Relaxed point defects in InAlI4 (P21/m)

Each is one defect in a periodic cell, named by the atoms that it adds and removes. Nearby atoms may have rearranged, and its site needn't be the most stable one. Unless it was free, the lattice is the bulk crystal's, which may come from another functional.

I in place of one Al atom (Al7I33In8, charge -3, atomic moments summing to 0.6 μB), loosely relaxed in r2SCAN+rVV10:
48
Lattice="-5.8147 0 -11.9264 7.0803 -11.6607 -0.0112 -7.0803 -11.6607 0.0112" pbc="T T T"
Al -5.35 -8.756 -11.856
Al -5.391 -20.422 -11.721
I -11.07 -10.853 -11.659
I -3.995 -18.32 -11.538
I -4.208 -10.977 -11.099
I -4.171 -6.543 -11.137
I -5.328 -14.732 -9.975
I -0.159 -8.778 -9.966
I -5.331 -2.734 -9.988
I -7.092 -8.724 -9.784
In -5.607 -6.032 -8.295
In -5.685 -11.383 -8.246
I -3.414 -20.513 -8.099
I -1.866 -16.47 -8.091
I -8.967 -12.674 -8.056
I -1.653 -12.336 -8.047
I -1.771 -5.137 -8.036
In -5.24 -17.912 -7.637
I -3.556 -8.748 -7.609
In 1.802 -10.707 -7.083
Al -8.231 -14.714 -6.717
Al -1.114 -14.429 -6.732
I 1.362 -14.632 -6.178
I -5.739 -14.542 -6.154
I -7.232 -8.745 -5.888
I -0.009 -8.774 -5.749
Al -4.736 -8.742 -5.327
I -3.683 -17.982 -4.752
I 3.319 -11.273 -4.694
I -2.191 -14.25 -4.429
I -2.177 -3.259 -4.407
I -4.108 -10.862 -4.099
I -4.08 -6.642 -4.098
In -0.637 -17.302 -3.758
In -7.589 -11.942 -3.701
In 0.51 -6.449 -3.438
In 0.238 -11.219 -3.233
I -0.702 -20.397 -2.119
I 1.406 -14.596 -2.08
I -5.698 -14.523 -2.091
I 2.204 -8.802 -2.094
I -1.553 -8.758 -1.601
I -1.992 -16.704 -0.787
I 5.07 -12.457 -0.82
I -1.98 -12.628 -0.595
I -1.968 -4.885 -0.602
Al -0.497 -14.664 -0.384
Al -0.514 -2.839 -0.386

I in place of one Al atom (Al7I33In8, charge -5, atomic moments summing to 0.5 μB), relaxed in r2SCAN+rVV10:
48
Lattice="-5.8147 0 -11.9264 7.0803 -11.6607 -0.0112 -7.0803 -11.6607 0.0112" pbc="T T T"
Al -5.296 -8.764 -11.882
Al -5.392 -20.406 -11.713
I -3.985 -18.32 -11.61
I -11.066 -10.833 -11.596
I -4.056 -6.393 -11.119
I -4.024 -11.093 -11.037
I -0.165 -8.74 -9.962
I -5.392 -14.802 -9.925
I -5.407 -2.689 -9.932
I -7.182 -8.728 -9.767
In -5.667 -11.298 -8.405
In -5.649 -6.154 -8.443
I -3.383 -20.414 -8.03
I -1.893 -16.491 -8.015
I -8.98 -12.683 -8.02
I -1.8 -12.4 -7.995
I -1.794 -5.107 -8.018
I -3.518 -8.739 -7.609
In -5.294 -18.123 -7.459
In 1.759 -11.021 -7.493
Al -8.204 -14.72 -6.686
Al -1.127 -14.448 -6.683
I 1.35 -14.667 -6.137
I -5.731 -14.49 -6.124
I -7.243 -8.733 -5.888
I 0.046 -8.735 -5.741
Al -4.747 -8.74 -5.347
I -3.649 -17.895 -4.665
I 3.407 -11.295 -4.705
I -2.173 -14.219 -4.365
I -2.162 -3.289 -4.376
I -4.144 -10.868 -4.146
I -4.135 -6.621 -4.137
In -0.675 -17.271 -3.793
In -7.777 -11.879 -3.8
In 0.387 -11.024 -3.373
In 0.428 -6.482 -3.324
I -0.721 -20.409 -2.089
I 2.304 -8.793 -2.11
I 1.432 -14.624 -2.032
I -5.653 -14.517 -2.019
I -1.61 -8.739 -1.813
I -1.995 -16.67 -0.791
I 5.078 -12.473 -0.813
I -1.929 -12.583 -0.561
I -1.956 -4.894 -0.563
Al -0.484 -14.647 -0.357
Al -0.497 -2.839 -0.367

I in place of one In atom (Al8I33In7, charge -2), relaxed in r2SCAN+rVV10:
48
Lattice="-5.8147 0 -11.9264 7.0803 -11.6607 -0.0112 -7.0803 -11.6607 0.0112" pbc="T T T"
Al -5.399 -8.784 -11.732
Al -5.355 -20.423 -11.585
I -3.947 -6.707 -11.514
I -3.909 -18.334 -11.434
I -11.048 -10.837 -11.387
I -3.931 -10.823 -11.367
I -5.156 -14.569 -9.984
I -7.265 -8.838 -9.993
I -0.172 -8.638 -9.897
I -5.248 -2.809 -9.848
In -5.737 -6.001 -8.604
In -5.531 -17.831 -8.356
In -5.4 -11.572 -8.342
I -2.028 -16.74 -8.077
I -1.97 -12.644 -7.976
I -8.764 -12.437 -7.968
I -1.947 -4.955 -8.028
I -3.375 -20.33 -7.793
I -3.472 -8.683 -7.687
Al -1.337 -14.731 -6.689
Al -8.314 -14.574 -6.689
I 1.478 -11.481 -6.732
I 1.109 -15.251 -6.093
I -5.829 -14.716 -6.09
I -7.08 -8.562 -5.894
I -0.006 -8.055 -5.843
Al 2.361 -9.176 -5.663
Al -4.584 -8.69 -5.374
I -3.766 -18.384 -4.403
I -2.399 -2.877 -4.422
I -2.373 -14.582 -4.347
I -4.027 -10.891 -4.233
I -3.877 -6.693 -3.991
In 0.103 -11.895 -3.81
In -0.436 -17.386 -3.582
In -7.532 -11.802 -3.512
I 3.134 -10.438 -3.492
In 0.328 -5.648 -3.517
I 1.45 -14.649 -2.071
I -0.686 -8.763 -2.089
I -0.644 -20.392 -1.976
I -5.604 -14.347 -1.948
I -1.919 -16.606 -0.577
I -1.861 -12.479 -0.632
I 5.136 -12.51 -0.619
I -1.832 -4.945 -0.573
Al -0.449 -14.547 -0.35
Al -0.428 -2.862 -0.244

Al in place of one I atom (Al9I31In8, charge +2), loosely relaxed in r2SCAN+rVV10:
48
Lattice="-5.8147 0 -11.9264 7.0803 -11.6607 -0.0112 -7.0803 -11.6607 0.0112" pbc="T T T"
Al -5.271 -8.747 -11.652
Al -5.388 -20.423 -11.637
I -3.864 -10.833 -11.321
I -3.861 -6.661 -11.333
I -10.929 -10.663 -10.758
I -3.86 -18.549 -10.712
I -7.23 -8.751 -9.972
I -5.094 -14.603 -9.877
I -5.078 -2.879 -9.876
I -0.087 -8.796 -9.771
Al -4.627 -20.508 -8.695
In -5.584 -11.383 -8.456
In -5.602 -6.097 -8.471
I -1.92 -16.645 -7.968
I -9 -12.467 -7.911
In -5.611 -17.187 -7.757
I -1.82 -12.436 -7.796
I -1.855 -5.019 -7.798
In 1.506 -11.98 -7.742
I -3.546 -8.73 -7.716
Al -1.312 -14.614 -6.581
Al -8.398 -14.524 -6.55
I 1.221 -14.681 -6.041
I -5.868 -14.468 -6.027
Al 2.346 -8.772 -5.965
I -0.201 -8.741 -5.952
I -7.11 -8.718 -5.845
Al -4.592 -8.734 -5.362
I -3.871 -18.367 -4.751
I 3.146 -10.83 -4.7
I -2.401 -14.647 -4.274
I -2.398 -2.853 -4.25
I -3.89 -10.838 -4.101
I -3.863 -6.649 -4.086
In -0.099 -17.112 -3.54
In -7.197 -12.027 -3.54
In -0.342 -11.854 -3.489
In -0.311 -5.627 -3.472
I -0.304 -20.404 -2.067
I -0.473 -8.748 -2.062
I -5.587 -14.608 -1.962
I 1.49 -14.513 -1.972
I 5.363 -12.413 -0.557
I -1.708 -16.74 -0.547
I -1.882 -12.532 -0.518
I -1.87 -4.957 -0.511
Al -0.403 -14.584 -0.243
Al -0.397 -2.898 -0.241

Al in place of one I atom (Al9I31In8, charge -2), relaxed in r2SCAN+rVV10:
48
Lattice="-5.8147 0 -11.9264 7.0803 -11.6607 -0.0112 -7.0803 -11.6607 0.0112" pbc="T T T"
Al -5.552 -20.413 -11.72
I -4.135 -18.296 -11.586
I -11.167 -10.782 -11.632
Al -5.228 -8.819 -11.636
I -3.83 -6.702 -11.372
I -3.806 -10.856 -11.106
I -7.212 -8.786 -10.037
I -5.257 -14.506 -9.932
I -5.24 -2.75 -9.872
I -0.207 -8.703 -9.848
In -5.667 -5.959 -8.588
In -5.65 -17.809 -8.385
In -5.302 -11.484 -8.14
I -1.981 -4.781 -8.064
I -3.442 -20.307 -7.99
I -1.993 -16.641 -8.009
I -1.915 -12.519 -7.928
I -3.458 -8.581 -7.571
I -9.099 -12.28 -7.219
In 1.556 -11.212 -7.195
Al -1.321 -14.62 -6.618
Al -8.373 -14.63 -6.415
I 1.198 -14.852 -6.074
I -5.857 -14.711 -6.058
I -7.09 -8.491 -5.855
I 0.22 -8.267 -5.934
Al -4.153 -20.525 -5.413
Al -4.606 -8.761 -5.269
Al 3.328 -11.252 -4.558
I -3.667 -18.163 -4.305
I -2.364 -14.549 -4.31
I -4.08 -11.027 -4.335
In 0.546 -12.027 -4.218
I -2.369 -3.302 -4.158
I -3.867 -6.904 -3.727
In -8.113 -11.616 -3.571
In -0.379 -17.364 -3.411
In 0.098 -5.749 -3.44
I -0.147 -8.99 -2.136
I -5.631 -14.614 -1.964
I 1.403 -14.493 -2.018
I -1.194 -20.357 -1.913
I -1.962 -16.493 -0.587
I 5.025 -12.673 -0.63
I -1.932 -12.364 -0.574
I -1.775 -5.119 -0.42
Al -0.512 -14.405 -0.321
Al -0.434 -2.947 -0.27

Al in place of one I atom (Al9I31In8, charge +1, atomic moments summing to 0.4 μB), relaxed in r2SCAN+rVV10:
48
Lattice="-5.8147 0 -11.9264 7.0803 -11.6607 -0.0112 -7.0803 -11.6607 0.0112" pbc="T T T"
Al -5.346 -20.716 -11.585
Al -5.338 -8.736 -11.6
I -11.05 -11.159 -11.478
I -3.849 -10.78 -11.368
I -3.951 -6.636 -11.284
I -3.776 -18.85 -10.623
I -5.025 -14.68 -9.932
I -7.216 -8.851 -9.855
I -5.343 -3.034 -9.892
I -0.031 -8.928 -9.701
In -5.393 -11.504 -8.469
Al -4.527 -20.525 -8.392
In -5.632 -6.158 -8.365
I -8.9 -12.485 -8.126
In 1.962 -11.84 -8.14
I -1.745 -12.429 -7.885
I -1.954 -16.677 -7.834
I -1.791 -5.008 -7.77
In -5.452 -17.274 -7.665
I -3.529 -8.736 -7.672
Al -8.331 -14.465 -6.613
Al -1.27 -14.546 -6.586
I 1.235 -14.702 -6.072
I -5.825 -14.337 -6.046
Al -4.752 -20.125 -5.784
I -7.085 -8.79 -5.789
I -0.234 -8.651 -5.787
Al -4.572 -8.708 -5.322
I 3.236 -10.632 -4.74
I -4.039 -18.121 -4.353
I -2.349 -14.466 -4.258
I -2.382 -2.683 -4.339
I -3.924 -6.554 -4.112
I -3.818 -10.751 -4.008
In -0.235 -17.091 -3.602
In -0.466 -5.643 -3.587
In -0.184 -11.766 -3.525
In -7.154 -11.882 -3.376
I -5.686 -14.685 -1.971
I 1.492 -14.594 -2.039
I -0.608 -8.711 -1.973
I -0.512 -20.305 -1.921
I -1.811 -16.659 -0.585
I 5.146 -12.527 -0.629
I -2.029 -5.015 -0.62
I -1.751 -12.488 -0.549
Al -0.371 -14.599 -0.28
Al -0.549 -2.971 -0.311

Al in place of one I atom (Al9I31In8, charge -3, atomic moments summing to 0.3 μB), relaxed in r2SCAN+rVV10:
48
Lattice="-5.8147 0 -11.9264 7.0803 -11.6607 -0.0112 -7.0803 -11.6607 0.0112" pbc="T T T"
Al -5.548 -20.463 -11.711
I -11.137 -10.812 -11.673
Al -5.386 -8.768 -11.606
I -4.108 -18.374 -11.537
I -3.93 -6.682 -11.389
I -3.915 -10.803 -11.208
I -5.15 -14.559 -9.931
I -7.294 -8.736 -9.914
I -5.346 -2.786 -9.925
I -0.173 -8.809 -9.814
In -5.712 -5.905 -8.557
In -5.619 -17.985 -8.281
In -5.15 -11.658 -8.058
I -1.946 -4.896 -8.134
I -2.021 -16.621 -7.92
I -1.727 -12.457 -7.888
I -8.713 -12.443 -7.809
I -3.48 -20.341 -7.641
I -3.521 -8.589 -7.638
In 2.048 -11.58 -7.198
Al -8.238 -14.662 -6.631
Al -1.243 -14.594 -6.584
I 1.243 -14.971 -6.072
I -5.756 -14.842 -6.079
I 0.025 -8.13 -5.856
I -7.106 -8.532 -5.818
Al -4.608 -8.718 -5.307
Al 2.581 -8.914 -5.056
Al 3.27 -11.248 -4.407
I -2.324 -3.145 -4.388
I -2.299 -14.48 -4.282
I -3.973 -10.938 -4.318
In 0.585 -11.573 -4.183
I -3.833 -18.116 -4.071
In -8.087 -11.513 -3.847
I -3.926 -6.768 -3.847
In 0.032 -5.682 -3.45
In -0.473 -17.344 -3.406
I -5.618 -14.59 -1.97
I 1.415 -14.633 -2.035
I -0.563 -8.803 -2.01
I -1.195 -20.383 -1.887
I 5.045 -12.61 -0.784
I -1.957 -16.513 -0.513
I -1.867 -12.409 -0.549
I -1.888 -5.039 -0.506
Al -0.444 -14.461 -0.306
Al -0.487 -2.912 -0.349

In in place of one I atom (Al8I31In9, charge +2), relaxed in r2SCAN+rVV10:
48
Lattice="-5.8147 0 -11.9264 7.0803 -11.6607 -0.0112 -7.0803 -11.6607 0.0112" pbc="T T T"
Al -5.301 -20.414 -11.597
Al -5.121 -8.746 -11.612
I -3.785 -10.851 -11.353
I -3.786 -6.641 -11.362
I -3.856 -18.361 -11.158
I -10.938 -10.807 -11.153
I -7.225 -8.744 -10.162
I -5.076 -2.971 -9.95
I -5.079 -14.524 -9.949
I -0.12 -8.755 -9.87
In -5.608 -11.342 -8.432
In -5.604 -6.146 -8.433
In -5.598 -17.209 -8.275
In 1.477 -11.957 -8.286
In -4.458 -20.421 -8.022
I -1.941 -16.777 -7.963
I -1.85 -12.527 -7.894
I -9.029 -12.374 -7.945
I -1.84 -4.964 -7.904
I -3.436 -8.744 -7.718
Al -1.312 -14.69 -6.656
Al -8.389 -14.465 -6.647
I 1.202 -14.684 -6.123
I -5.876 -14.476 -6.113
I -7.06 -8.741 -5.931
I -0.012 -8.742 -5.942
Al -4.542 -8.742 -5.392
I -2.424 -14.726 -4.345
I -2.421 -2.777 -4.347
I -3.862 -10.846 -4.132
I -3.862 -6.639 -4.128
I -4.015 -18.308 -3.983
I 3.06 -10.857 -3.999
Al 1.701 -8.749 -4.046
In -0.326 -12.212 -3.657
In -0.322 -5.284 -3.651
In -0.103 -17.311 -3.497
In -7.184 -11.84 -3.491
I -0.24 -8.747 -2.175
I -0.497 -20.41 -1.991
I -5.57 -14.562 -2.026
I 1.512 -14.592 -2.038
I -1.832 -12.507 -0.652
I -1.832 -4.984 -0.651
I -1.765 -16.683 -0.551
I 5.312 -12.47 -0.567
Al -0.398 -14.576 -0.326
Al -0.4 -2.915 -0.327

In in place of one I atom (Al8I31In9, charge -2), loosely relaxed in r2SCAN+rVV10:
48
Lattice="-5.8147 0 -11.9264 7.0803 -11.6607 -0.0112 -7.0803 -11.6607 0.0112" pbc="T T T"
Al -5.533 -20.421 -11.712
I -4.12 -18.305 -11.611
I -11.152 -10.795 -11.634
Al -5.224 -8.834 -11.645
I -3.833 -6.715 -11.367
I -3.808 -10.881 -11.147
I -7.221 -8.788 -10.059
I -5.296 -14.524 -9.947
I -5.219 -2.743 -9.861
I -0.194 -8.73 -9.848
In -5.657 -5.942 -8.584
In -5.64 -17.81 -8.396
In -5.4 -11.503 -8.205
I -3.462 -20.342 -7.958
I -2.004 -16.674 -7.997
I -1.93 -12.549 -7.979
I -1.982 -4.869 -8.048
I -3.505 -8.651 -7.615
I -9.116 -12.356 -7.362
In 1.451 -11.128 -7.064
Al -1.329 -14.628 -6.641
Al -8.386 -14.647 -6.466
I 1.182 -14.841 -6.066
I -5.871 -14.706 -6.062
I 0.161 -8.16 -5.954
I -7.101 -8.586 -5.844
Al -4.198 -20.481 -5.363
Al -4.603 -8.789 -5.283
I -2.389 -14.572 -4.334
I -4.014 -11.012 -4.278
I -3.7 -18.124 -4.25
In 0.313 -11.998 -4.203
In 3.291 -11.254 -4.248
I -2.373 -3.238 -4.184
I -3.887 -6.861 -3.811
In -7.931 -11.609 -3.536
In -0.396 -17.361 -3.434
In 0.081 -5.714 -3.432
I -0.124 -9.006 -2.159
I 1.369 -14.473 -2.048
I -1.192 -20.37 -1.89
I -5.617 -14.604 -1.943
I -1.979 -16.51 -0.605
I 5.051 -12.666 -0.636
I -1.961 -12.377 -0.593
I -1.779 -5.108 -0.399
Al -0.536 -14.419 -0.342
Al -0.424 -2.946 -0.252

In in place of one I atom (Al8I31In9, charge -4), relaxed in r2SCAN+rVV10:
48
Lattice="-5.8147 0 -11.9264 7.0803 -11.6607 -0.0112 -7.0803 -11.6607 0.0112" pbc="T T T"
Al -5.455 -20.421 -11.7
Al -5.513 -8.799 -11.679
I -11.058 -10.785 -11.564
I -4.02 -18.334 -11.509
I -4.006 -6.744 -11.517
I -4.02 -10.837 -11.328
I -5.239 -14.573 -9.893
I -0.176 -8.725 -9.892
I -5.221 -2.783 -9.896
I -7.282 -8.782 -9.842
In -5.64 -5.787 -8.5
In -5.548 -18.016 -8.161
In -5.352 -11.521 -8.206
I -1.959 -4.919 -8.075
I -1.833 -12.513 -8.026
I -1.944 -16.634 -7.899
I -3.474 -20.369 -7.69
I -8.886 -12.476 -7.689
I -3.517 -8.644 -7.718
In 1.822 -11.469 -7.177
Al -8.26 -14.679 -6.556
Al -1.232 -14.535 -6.61
I 1.257 -14.87 -6.074
I -5.768 -14.838 -6.062
I -7.113 -8.554 -5.88
I 0.017 -8.098 -5.852
Al -4.609 -8.722 -5.384
Al 2.673 -9.116 -4.973
I -2.299 -14.43 -4.311
In 0.391 -11.348 -4.308
I -3.946 -10.903 -4.348
I -2.28 -3.19 -4.288
I -3.758 -18.103 -4.157
In -8.03 -11.491 -4.08
I -3.962 -6.704 -4.007
In 3.174 -11.408 -3.864
In -0.572 -17.346 -3.507
In 0.146 -5.818 -3.434
I -0.981 -20.41 -1.956
I 1.394 -14.707 -2.001
I -5.569 -14.628 -1.937
I -0.979 -8.784 -1.928
I 5.177 -12.559 -0.736
I -1.958 -16.626 -0.518
I -1.919 -12.516 -0.544
I -1.882 -4.986 -0.433
Al -0.471 -14.555 -0.295
Al -0.423 -2.905 -0.305

In in place of one I atom (Al8I31In9, charge +1, atomic moments summing to 0.4 μB), loosely relaxed in r2SCAN+rVV10:
48
Lattice="-5.8147 0 -11.9264 7.0803 -11.6607 -0.0112 -7.0803 -11.6607 0.0112" pbc="T T T"
Al -5.297 -20.408 -11.597
Al -5.135 -8.747 -11.576
I -3.765 -10.833 -11.364
I -3.763 -6.663 -11.366
I -3.869 -18.332 -11.263
I -10.95 -10.822 -11.245
I -7.215 -8.747 -10.111
I -5.054 -14.456 -9.997
I -5.056 -3.033 -10
I -0.053 -8.746 -9.814
In -5.526 -11.458 -8.424
In -5.528 -6.034 -8.427
In -5.391 -17.475 -8.287
In 1.695 -11.678 -8.291
I -1.956 -16.82 -7.988
I -9.036 -12.331 -7.967
In -4.355 -20.405 -7.829
I -1.939 -12.541 -7.831
I -1.94 -4.951 -7.839
I -3.423 -8.744 -7.699
Al -1.358 -14.719 -6.678
Al -8.437 -14.439 -6.668
I 1.148 -14.8 -6.139
I -5.931 -14.359 -6.13
I -7.064 -8.739 -5.901
I 0.005 -8.748 -5.899
Al -4.55 -8.745 -5.39
I -2.464 -14.771 -4.351
I -2.464 -2.736 -4.353
I -3.877 -10.843 -4.106
I -3.874 -6.655 -4.092
Al 1.677 -8.748 -3.977
I -4.044 -18.307 -3.88
I 3.03 -10.854 -3.892
In -0.362 -12.244 -3.764
In -0.359 -5.254 -3.758
In -0.114 -17.292 -3.502
In -7.2 -11.865 -3.501
I -5.589 -14.575 -2.08
I 1.49 -14.581 -2.089
I -0.273 -8.751 -2.141
I -0.57 -20.412 -1.962
I -1.828 -12.484 -0.726
I -1.826 -5.013 -0.724
I -1.775 -16.634 -0.556
I 5.305 -12.522 -0.575
Al -0.386 -14.537 -0.335
Al -0.386 -2.958 -0.338

In in place of one I atom (Al8I31In9, charge -3, atomic moments summing to 0.4 μB), relaxed in r2SCAN+rVV10:
48
Lattice="-5.8147 0 -11.9264 7.0803 -11.6607 -0.0112 -7.0803 -11.6607 0.0112" pbc="T T T"
Al -5.526 -20.435 -11.704
I -11.123 -10.792 -11.623
Al -5.424 -8.781 -11.644
I -4.072 -18.36 -11.503
I -3.943 -6.716 -11.408
I -3.943 -10.814 -11.264
I -5.205 -14.563 -9.918
I -7.298 -8.763 -9.909
I -0.205 -8.762 -9.853
I -5.238 -2.805 -9.889
In -5.701 -5.93 -8.532
In -5.618 -17.971 -8.259
In -5.279 -11.592 -8.156
I -1.959 -4.884 -8.089
I -1.854 -12.524 -8.014
I -1.983 -16.663 -7.918
I -3.521 -8.623 -7.667
I -3.501 -20.378 -7.633
I -8.86 -12.41 -7.64
In 1.79 -11.472 -7.326
Al -8.293 -14.657 -6.557
Al -1.274 -14.582 -6.62
I 1.222 -14.866 -6.106
I -5.802 -14.813 -6.063
I 0.022 -8.067 -5.851
I -7.123 -8.599 -5.835
Al -4.622 -8.76 -5.338
Al 2.6 -8.905 -5.007
In 0.378 -11.472 -4.4
I -3.988 -10.982 -4.352
I -2.307 -14.468 -4.3
I -2.294 -3.23 -4.276
In 3.264 -11.394 -4.238
I -3.794 -18.059 -4.09
I -3.958 -6.8 -3.884
In -7.929 -11.56 -3.751
In -0.473 -17.311 -3.471
In 0.092 -5.687 -3.403
I 1.442 -14.707 -2.01
I -0.656 -8.79 -2.023
I -1.108 -20.384 -1.93
I -5.584 -14.576 -1.943
I 5.096 -12.613 -0.697
I -1.857 -12.45 -0.604
I -1.963 -16.545 -0.542
I -1.857 -5.026 -0.459
Al -0.444 -14.503 -0.318
Al -0.432 -2.918 -0.293

In in place of one Al atom (Al7I32In9, charge -2), relaxed in r2SCAN+rVV10:
48
Lattice="-5.8147 0 -11.9264 7.0803 -11.6607 -0.0112 -7.0803 -11.6607 0.0112" pbc="T T T"
Al -5.298 -8.742 -11.549
I -3.878 -18.237 -11.418
I -10.948 -10.921 -11.369
I -3.875 -10.81 -11.188
I -3.875 -6.675 -11.189
I -4.911 -14.483 -9.948
I -0.189 -8.76 -9.852
I -7.234 -8.743 -9.877
I -4.933 -3.004 -9.944
In -5.694 -18.003 -8.789
In 1.395 -11.152 -8.761
In -5.51 -11.58 -8.324
In -5.509 -5.902 -8.316
I -1.832 -16.612 -8.022
I -8.912 -12.541 -8.01
I -3.422 -20.403 -7.767
I -1.955 -12.437 -7.662
I -1.966 -5.055 -7.663
I -3.506 -8.745 -7.532
Al -1.219 -14.621 -6.576
Al -8.301 -14.535 -6.568
I -5.797 -14.593 -6.119
I 1.284 -14.568 -6.124
I -0.066 -8.743 -5.873
I -7.065 -8.741 -5.586
Al 2.447 -8.742 -5.514
Al -4.516 -8.747 -5.193
I -4.012 -18.187 -4.423
I 3.067 -10.961 -4.437
I -2.288 -2.754 -4.252
I -2.284 -14.734 -4.249
I -3.847 -10.866 -3.961
I -3.838 -6.638 -3.95
In -0.26 -11.999 -3.636
In -0.251 -5.48 -3.643
In -0.575 -18.136 -2.879
In -7.668 -11.014 -2.897
I 1.433 -14.608 -2.1
I -5.642 -14.537 -2.086
I -0.376 -8.742 -2.004
I -2.333 -20.407 -1.687
In 1.11 -20.431 -1.272
I -1.738 -12.439 -0.584
I -1.743 -5.045 -0.588
Al -0.309 -14.51 -0.251
I 5.18 -12.644 -0.255
Al -0.315 -2.974 -0.257
I -1.899 -16.499 -0.221

In in place of one Al atom (Al7I32In9, charge -1, atomic moments summing to 0.7 μB), loosely relaxed in r2SCAN+rVV10:
48
Lattice="-5.8147 0 -11.9264 7.0803 -11.6607 -0.0112 -7.0803 -11.6607 0.0112" pbc="T T T"
In -5.185 -20.434 -11.919
Al -5.254 -8.745 -11.597
I -3.844 -10.825 -11.246
I -3.847 -6.664 -11.247
I -3.804 -18.023 -11.148
I -10.852 -11.149 -11.094
I -7.218 -8.746 -9.956
I -5.268 -14.488 -9.881
I -5.275 -3.003 -9.87
I -0.146 -8.765 -9.835
In -5.588 -17.813 -8.495
In 1.516 -11.356 -8.475
In -5.537 -11.45 -8.342
In -5.548 -6.048 -8.341
I -1.88 -16.696 -7.837
I -1.934 -12.493 -7.837
I -8.953 -12.448 -7.8
I -1.942 -4.995 -7.834
I -3.442 -20.401 -7.675
I -3.408 -8.743 -7.546
Al -8.33 -14.566 -6.556
Al -1.249 -14.59 -6.579
I -5.836 -14.579 -6.057
I 1.245 -14.59 -6.071
I -7.051 -8.729 -5.898
I 0.027 -8.736 -5.85
Al 2.517 -8.738 -5.382
Al -4.568 -8.741 -5.268
I -2.363 -14.581 -4.264
I -2.36 -2.912 -4.251
I -4 -18.2 -4.204
I 3.075 -10.94 -4.21
I -4.021 -10.837 -3.947
I -4.006 -6.653 -3.942
In -0.5 -17.587 -3.603
In -0.261 -11.96 -3.607
In -7.6 -11.543 -3.614
In -0.258 -5.532 -3.58
I -1.376 -20.396 -2.16
I -5.577 -14.648 -2.018
I 1.5 -14.51 -2.039
I -0.382 -8.745 -2.028
I -1.803 -12.483 -0.681
I -1.817 -4.996 -0.665
I -1.809 -16.642 -0.591
I 5.29 -12.494 -0.604
Al -0.382 -14.553 -0.325
Al -0.38 -2.932 -0.318

In in place of one Al atom (Al7I32In9, charge -3, atomic moments summing to 0.4 μB), relaxed in r2SCAN+rVV10:
48
Lattice="-5.8147 0 -11.9264 7.0803 -11.6607 -0.0112 -7.0803 -11.6607 0.0112" pbc="T T T"
Al -5.315 -8.741 -11.548
I -3.858 -18.314 -11.31
I -10.912 -10.842 -11.257
I -3.882 -10.805 -11.223
I -3.889 -6.67 -11.235
I -4.908 -14.459 -9.911
I -0.257 -8.753 -9.85
I -7.24 -8.743 -9.866
I -4.939 -3.019 -9.907
In -5.679 -18.008 -8.868
In 1.408 -11.13 -8.841
In -5.519 -11.576 -8.29
In -5.526 -5.908 -8.294
I -1.886 -16.637 -7.986
I -8.954 -12.512 -7.977
I -3.48 -20.397 -7.672
I -1.976 -12.472 -7.688
I -1.992 -5.016 -7.708
I -3.515 -8.745 -7.648
Al -1.275 -14.642 -6.548
Al -8.359 -14.517 -6.546
I -5.856 -14.569 -6.078
I 1.23 -14.611 -6.082
I -0.153 -8.725 -5.849
I -7.028 -8.738 -5.619
Al 2.351 -8.734 -5.446
Al -4.486 -8.741 -5.289
I -4.112 -18.207 -4.305
I 2.953 -10.935 -4.332
I -2.354 -14.705 -4.234
I -2.363 -2.798 -4.247
I -3.73 -10.875 -4.136
I -3.728 -6.606 -4.14
In -0.264 -11.983 -3.655
In -0.259 -5.507 -3.65
In -0.255 -18.017 -2.87
In -7.425 -11.185 -2.927
I -5.643 -14.569 -2.026
I 1.455 -14.554 -2.036
I -0.436 -8.745 -1.99
I -2.087 -20.407 -1.787
In -5.972 -8.821 -1.585
I -1.783 -12.464 -0.54
I -1.797 -5.02 -0.542
I -1.838 -16.543 -0.187
Al -0.319 -14.508 -0.208
I 5.235 -12.592 -0.212
Al -0.338 -2.973 -0.212
